Relaxed surfaces of KAuH3 (P4/mbm)

Miller indices refer to the conventional cell with roughly a = 5.9 Å, c = 8.2 Å. A slab's termination, or an adsorbate's site, needn't be the most stable one. Unless it was free, the lattice is the bulk crystal's, which may come from another functional.

A (100) slab (8 Au, 24 H and 8 K atoms), relaxed in r2SCAN+rVV10:
40
Lattice="5.8523 0 0 0 8.1201 0 0 0 26.6894" pbc="T T F"
H 4.244 4.06 7.75
H 1.654 0 8.003
Au 3.015 4.06 8.854
H 2.898 1.642 9.049
K 0.007 2.119 8.958
K 0.007 6.001 8.958
H 2.898 6.479 9.049
Au 2.878 0 9.086
H 1.742 4.06 9.915
H 4.153 0 10.123
H 4.656 4.06 10.684
H 1.19 0 10.763
Au 0.003 0 11.911
H 5.85 1.645 11.909
K 2.912 2.155 11.863
Au 5.828 4.06 11.865
K 2.912 5.965 11.863
H 5.85 6.475 11.909
H 1.16 4.06 13.031
H 4.671 0 13.055
H 1.745 0 13.635
H 4.087 4.06 13.659
Au 2.929 0 14.778
H 2.924 1.645 14.78
K 5.838 2.155 14.827
Au 2.902 4.06 14.825
K 5.838 5.965 14.827
H 2.924 6.475 14.78
H 4.116 0 15.926
H 1.73 4.06 16.005
H 1.227 0 16.566
H 4.668 4.06 16.774
Au 5.804 0 17.603
H 5.825 1.642 17.641
H 5.825 6.479 17.641
K 2.933 2.119 17.732
K 2.933 6.001 17.732
Au 0.089 4.06 17.836
H 4.58 0 18.687
H 1.318 4.06 18.94

A (112) slab (16 Au, 48 H and 16 K atoms), relaxed in r2SCAN+rVV10:
80
Lattice="8.2764 0 0 0 11.5946 0 0 0 26.6272" pbc="T T F"
H 2.069 3.106 7.787
H 2.069 5.395 7.848
H 2.069 11.293 7.81
H 6.207 2.925 7.942
K 0.031 1.236 8.832
K 4.107 1.236 8.832
Au 2.069 10.096 8.948
Au 6.207 4.144 9.043
Au 2.069 4.222 8.982
H 4.569 4.172 9.016
H 7.845 4.172 9.016
H 4.561 10.036 9.016
H 7.854 10.036 9.016
K 0.041 7.199 9.079
K 4.098 7.199 9.079
Au 6.207 10.041 9.089
H 2.069 8.84 10.03
H 2.069 3.024 10.118
H 6.207 5.409 10.097
H 2.069 5.37 10.172
H 6.207 0.105 10.648
H 2.069 0.102 10.657
H 6.207 2.456 10.699
H 6.207 8.273 10.689
Au 6.207 1.267 11.845
K 0.025 9.907 11.802
K 4.113 9.907 11.802
H 0.426 1.26 11.853
Au 2.069 1.262 11.851
H 3.712 1.26 11.853
K 0.015 4.232 11.92
K 4.123 4.232 11.92
H 0.414 7.083 11.904
Au 2.069 7.085 11.919
H 3.724 7.083 11.904
Au 6.207 7.087 11.86
H 6.207 0.084 12.992
H 6.207 2.427 13.039
H 6.207 5.889 13.013
H 2.069 2.413 13.051
H 2.069 5.263 13.614
H 2.069 8.725 13.589
H 6.207 8.739 13.577
H 2.069 11.069 13.635
H 4.552 4.07 14.723
Au 6.207 4.068 14.708
H 7.863 4.07 14.723
K 4.153 6.92 14.708
K 8.261 6.92 14.708
K 4.163 1.246 14.826
K 8.252 1.246 14.826
Au 2.069 4.066 14.768
Au 2.069 9.885 14.783
H 4.565 9.892 14.775
Au 6.207 9.891 14.776
H 7.85 9.892 14.775
H 2.069 2.879 15.938
H 2.069 8.696 15.928
H 2.069 11.048 15.979
H 6.207 11.051 15.97
H 2.069 5.744 16.53
H 6.207 5.783 16.456
H 6.207 8.129 16.51
H 6.207 2.312 16.597
Au 2.069 1.111 17.538
K 4.179 3.954 17.548
K 8.236 3.954 17.548
H 0.423 1.116 17.611
H 3.716 1.116 17.611
Au 6.207 6.931 17.645
H 0.431 6.981 17.611
Au 2.069 7.009 17.584
H 3.707 6.981 17.611
Au 6.207 1.056 17.679
K 4.169 9.917 17.796
K 8.246 9.917 17.796
H 2.069 8.228 18.685
H 6.207 5.758 18.779
H 6.207 8.047 18.84
H 6.207 11.455 18.817

A (001) slab (8 Au, 24 H and 8 K atoms), relaxed in r2SCAN+rVV10:
40
Lattice="5.8523 0 0 0 5.8523 0 0 0 31.8002" pbc="T T F"
H 1.162 1.764 7.971
Au 0 2.926 8.026
H 4.69 4.088 7.971
K 0 0 9.66
K 2.926 2.926 9.66
H 2.926 0 10.117
H 0 2.926 10.254
Au 2.926 0 11.774
H 1.76 1.166 11.804
H 4.093 4.686 11.804
H 4.686 1.76 11.887
Au 0 2.926 11.913
H 1.166 4.092 11.887
H 2.926 0 13.417
H 0 2.926 13.592
K 0 0 13.973
K 2.926 2.926 13.973
Au 2.926 0 15.875
H 4.101 1.175 15.859
H 1.175 1.751 15.941
Au 0 2.926 15.925
H 4.677 4.101 15.941
H 1.751 4.677 15.859
K 0 0 17.828
K 2.926 2.926 17.828
H 2.926 0 18.208
H 0 2.926 18.383
Au 2.926 0 19.887
H 1.76 1.166 19.913
H 4.092 4.686 19.913
H 4.686 1.76 19.996
Au 0 2.926 20.026
H 1.166 4.093 19.996
H 2.926 0 21.546
H 0 2.926 21.683
K 0 0 22.141
K 2.926 2.926 22.141
Au 2.926 0 23.774
H 4.088 1.162 23.829
H 1.764 4.69 23.829

A (102) slab (16 Au, 48 H and 16 K atoms), relaxed in r2SCAN+rVV10:
80
Lattice="5.8523 0 0 0 14.2455 0 0 0 29.9669" pbc="T T F"
H 0.079 1.499 7.878
H 4.739 10.663 8.478
H 1.133 3.401 8.569
K 5.772 13.107 9.038
Au 0.043 2.389 9.243
Au 5.808 9.629 9.186
K 0.093 6.051 9.255
H 2.817 13.114 9.451
H 1.072 8.567 9.779
H 4.758 1.385 9.873
H 4.136 7.908 10.109
H 1.708 0.788 10.206
H 5.84 3.335 10.607
K 2.909 10.416 10.619
Au 2.993 6.937 10.81
Au 2.871 14.042 10.814
K 2.938 3.393 10.929
H 5.827 10.784 11.093
H 1.809 5.949 11.42
H 4.062 13.091 11.444
H 1.132 12.667 11.816
H 4.708 5.591 11.87
H 2.928 0.738 12.162
K 0.036 8.096 12.392
Au 0.017 4.608 12.539
Au 5.826 11.701 12.481
K 5.838 1.066 12.581
H 2.951 8.279 12.714
H 4.674 10.713 13.129
H 1.176 3.627 13.215
H 1.779 10.198 13.435
H 4.097 3.109 13.491
H 5.833 12.63 13.869
K 2.939 5.649 14.095
Au 2.945 9.234 14.089
Au 2.921 2.146 14.163
K 2.914 12.866 14.207
H 0.011 5.938 14.512
H 1.746 1.168 14.812
H 4.108 8.287 14.773
H 4.672 0.696 15.155
H 1.182 7.823 15.193
H 2.938 10.172 15.455
K 5.84 3.244 15.76
Au 5.847 13.964 15.804
Au 0.019 6.876 15.878
K 0.013 10.461 15.872
H 2.907 3.48 16.097
H 4.705 5.912 16.532
H 1.171 13.001 16.476
H 1.748 5.397 16.838
H 4.102 12.483 16.752
H 0.025 7.831 17.253
K 2.912 0.798 17.385
Au 2.943 11.502 17.428
Au 2.9 4.409 17.486
K 2.962 8.014 17.575
H 0.001 1.127 17.805
H 1.781 10.519 18.097
H 4.058 3.443 18.151
H 1.136 3.019 18.522
H 4.735 10.161 18.547
H 2.901 5.326 18.873
K 0.012 12.717 19.038
Au 5.797 2.068 19.153
Au 0.066 9.173 19.157
K 5.835 5.694 19.348
H 2.914 12.775 19.359
H 4.634 1.076 19.761
H 1.21 8.202 19.858
H 1.832 0.479 20.094
H 3.998 7.543 20.188
H 5.743 2.996 20.516
K 3.019 10.059 20.712
Au 2.969 13.721 20.723
Au 2.882 6.481 20.781
K 2.845 3.003 20.929
H 4.059 12.709 21.397
H 1.813 5.447 21.489
H 3.005 0.365 22.089

A (111) slab (24 Au, 72 H and 24 K atoms), relaxed in r2SCAN+rVV10 with the first 50 atoms held:
120
Lattice="10.0093 0 0 3.1657 15.0719 0 0 0 28.1022" pbc="T T F"
H 6.225 0.554 11.859
H 4.514 4.322 11.859
H 2.803 8.09 11.859
H 11.102 11.858 11.859
K 1.435 0.652 11.98
K 9.734 4.42 11.98
K 8.023 8.188 11.98
K 6.312 11.956 11.98
H 2.484 3.4 12.575
H 9.071 10.936 12.575
Au 8.17 1.437 12.948
H 7.147 3.692 12.948
Au 6.459 5.205 12.948
H 5.772 6.719 12.948
Au 4.749 8.973 12.948
H 3.725 11.228 12.948
Au 3.038 12.741 12.948
H 12.36 14.255 12.948
H 10.435 7.011 13.322
H 7.014 14.547 13.322
K 4.896 2.223 13.917
K 3.185 5.991 13.917
K 11.484 9.759 13.917
K 9.773 13.527 13.917
H 10.116 2.321 14.037
H 8.405 6.089 14.037
H 6.694 9.857 14.037
H 4.983 13.625 14.037
H 7.483 1.125 14.429
H 4.061 8.661 14.429
H 2.137 1.431 14.792
Au 1.455 2.933 14.792
H 10.782 4.435 14.792
Au 9.753 6.701 14.792
H 8.725 8.966 14.792
Au 8.042 10.469 14.792
H 7.36 11.971 14.792
Au 6.331 14.237 14.792
H 5.436 4.741 15.154
H 12.023 12.277 15.154
H 2.803 3.545 15.546
H 11.102 7.313 15.546
H 9.391 11.081 15.546
H 7.68 14.849 15.546
K 8.023 3.643 15.667
K 6.312 7.411 15.667
K 4.601 11.179 15.667
K 12.899 14.947 15.667
H 9.071 6.391 16.262
H 5.649 13.927 16.262
H 3.798 3.997 9.641
H 8.478 4.318 9.583
Au 7.799 5.813 9.629
H 7.121 7.308 9.584
H 10.385 11.532 9.641
H 5.057 11.854 9.584
Au 4.377 13.349 9.63
H 3.699 14.844 9.584
K 6.374 2.916 10.328
K 4.68 6.647 10.326
K 2.953 10.452 10.327
K 11.267 14.183 10.327
H 1.837 3.107 10.372
H 8.425 10.642 10.372
H 10.05 6.836 10.552
H 6.628 14.371 10.553
Au 3.157 3.706 11.114
Au 9.745 11.242 11.114
H 4.129 1.406 11.198
H 2.066 5.951 11.198
Au 11.403 7.45 11.241
H 10.716 8.943 11.199
H 8.653 13.486 11.199
Au 7.981 14.986 11.241
H 8.825 1.735 11.457
H 5.403 9.271 11.457
Au 4.745 4.427 16.624
Au 11.333 11.963 16.624
Au 6.395 0.632 16.731
Au 2.974 8.167 16.731
H 5.704 2.139 16.752
H 3.653 6.655 16.752
H 2.283 9.674 16.752
H 10.241 14.191 16.752
H 10.47 2.482 17.007
H 7.048 10.017 17.008
K 3.125 1.509 17.739
H 8.422 1.551 17.685
K 1.483 5.127 17.741
H 6.738 5.331 17.692
K 9.713 9.045 17.74
H 5 9.086 17.685
K 8.07 12.663 17.74
H 3.316 12.868 17.692
H 4.094 4.131 18.115
H 10.681 11.667 18.115
Au 8.124 5.961 18.336
Au 4.702 13.498 18.336
H 8.793 4.46 18.378
H 7.434 7.452 18.378
H 5.371 11.997 18.378
H 4.012 14.989 18.378
Au 9.761 2.159 18.459
Au 6.339 9.695 18.459
H 9.465 6.569 19.045
H 6.043 14.106 19.045
H 1.052 2.75 19.255
K 6.494 3.011 19.31
K 4.831 6.674 19.31
H 7.639 10.286 19.256
K 3.072 10.547 19.31
K 11.417 14.211 19.31
H 9.087 1.853 19.914
H 5.665 9.389 19.915
H 4.075 2.31 20.325
Au 3.396 3.813 20.279
H 2.713 5.314 20.327
H 10.663 9.848 20.326
Au 9.984 11.351 20.279
H 9.299 12.852 20.327

A (201) slab (16 Au, 48 H and 16 K atoms), relaxed in r2SCAN+rVV10:
80
Lattice="5.8523 0 0 0 17.2625 0 0 0 28.7832" pbc="T T F"
H 4.248 1.927 7.76
K 0.051 17.107 8.372
Au 3.035 1.62 8.839
H 1.643 5.816 9.25
H 1.225 14.795 9.264
K 0.008 3.531 9.573
H 2.903 3.894 9.724
H 0.078 12.892 9.717
H 1.776 1.27 9.844
Au 2.872 5.467 10.271
H 4.19 9.782 10.439
Au 0.076 14.383 10.357
H 4.639 1.216 10.586
H 2.888 7.041 10.741
K 0.005 7.623 10.897
H 0.021 15.934 10.966
K 2.93 16.175 11.161
H 4.147 5.168 11.265
H 4.741 13.93 11.39
Au 2.971 9.439 11.496
Au 5.81 0.84 11.714
H 1.187 4.99 11.918
H 1.687 13.74 12.03
K 5.819 11.381 12.121
K 2.903 2.609 12.353
H 2.88 11.797 12.45
H 5.836 3.059 12.489
H 1.7 9.113 12.507
H 1.141 0.476 12.816
Au 5.849 4.64 13.01
Au 2.876 13.314 13.093
H 4.651 8.865 13.176
H 4.087 0.235 13.395
H 0 6.223 13.528
K 2.911 6.678 13.645
H 2.891 14.855 13.719
K 5.819 15.271 13.869
H 4.666 4.281 14.098
H 4.081 12.881 14.129
Au 5.831 8.482 14.281
Au 2.905 17.115 14.503
H 1.739 4.053 14.685
H 1.155 12.715 14.655
K 2.893 10.326 14.914
K 5.838 1.656 15.138
H 5.817 10.741 15.065
H 2.926 2.111 15.255
H 1.161 8.099 15.388
H 1.724 16.732 15.607
Au 5.802 12.283 15.69
Au 2.923 3.695 15.774
H 4.067 7.859 15.967
H 2.91 5.275 16.294
H 5.806 13.8 16.333
H 4.626 16.484 16.276
K 5.83 5.725 16.431
K 2.893 14.216 16.662
H 4.613 11.857 16.753
H 4.113 3.345 16.865
Au 2.884 7.494 17.07
Au 0.044 16.158 17.287
H 1.815 11.667 17.393
H 1.221 3.166 17.518
K 0.004 9.422 17.622
H 2.947 9.663 17.817
K 2.931 0.711 17.886
H 5.814 1.293 18.042
H 1.713 7.118 18.198
H 1.263 15.815 18.344
Au 3.002 11.214 18.426
Au 5.798 2.868 18.513
H 4.702 7.064 18.939
H 5.829 4.44 19.059
H 3.004 12.705 19.066
K 2.934 4.803 19.21
H 4.569 2.518 19.533
H 4.152 10.802 19.52
Au 0.109 6.714 19.944
K 2.977 8.49 20.411
H 1.322 6.407 21.023

A (101) slab (12 Au, 36 H and 12 K atoms), relaxed in r2SCAN+rVV10:
60
Lattice="5.8523 0 0 0 10.0093 0 0 0 29.6825" pbc="T T F"
H 4.568 2.014 7.786
K 2.855 9.935 7.859
H 2.832 5.381 7.959
H 1.738 7.372 8.001
Au 5.761 1.457 8.779
Au 2.865 6.664 8.955
H 1.16 0.892 9.695
H 4.032 5.935 9.847
K 2.935 3.266 9.89
H 2.936 8.004 9.935
K 0.007 8.233 10.229
H 4.14 0.643 10.325
H 0.026 3.509 10.284
H 1.194 5.532 10.355
Au 0.014 4.838 11.27
Au 2.974 9.972 11.302
H 4.674 4.161 12.187
H 5.851 6.174 12.245
H 1.797 9.282 12.248
K 0.045 1.474 12.396
K 2.938 6.611 12.523
H 2.966 1.844 12.661
H 1.795 3.86 12.698
H 4.698 8.88 12.71
Au 2.962 3.184 13.645
Au 0.016 8.189 13.668
H 4.124 2.492 14.589
H 2.953 4.53 14.631
H 1.192 7.485 14.606
K 2.95 9.755 14.803
K 0.024 4.875 14.879
H 0.027 0.09 15.052
H 1.198 2.129 15.094
H 4.118 7.145 15.076
Au 0.036 1.436 16.038
Au 2.942 6.441 16.014
H 4.721 0.761 16.985
H 0.039 2.777 17.021
H 1.772 5.75 16.972
K 0.012 8.019 17.16
K 2.971 3.147 17.287
H 4.723 5.348 17.435
H 2.925 8.455 17.438
H 1.747 0.46 17.496
Au 0.048 4.658 18.38
Au 2.94 9.792 18.412
H 4.12 9.098 19.327
H 2.952 1.111 19.398
H 1.214 3.978 19.357
K 2.933 6.396 19.453
H 0.009 6.625 19.748
K 0.009 1.354 19.792
H 1.106 8.695 19.836
H 4.086 3.729 19.988
Au 5.791 7.966 20.728
Au 2.834 3.163 20.904
H 4.664 7.258 21.681
H 5.758 9.249 21.723
K 5.781 4.695 21.824
H 1.642 2.606 21.897
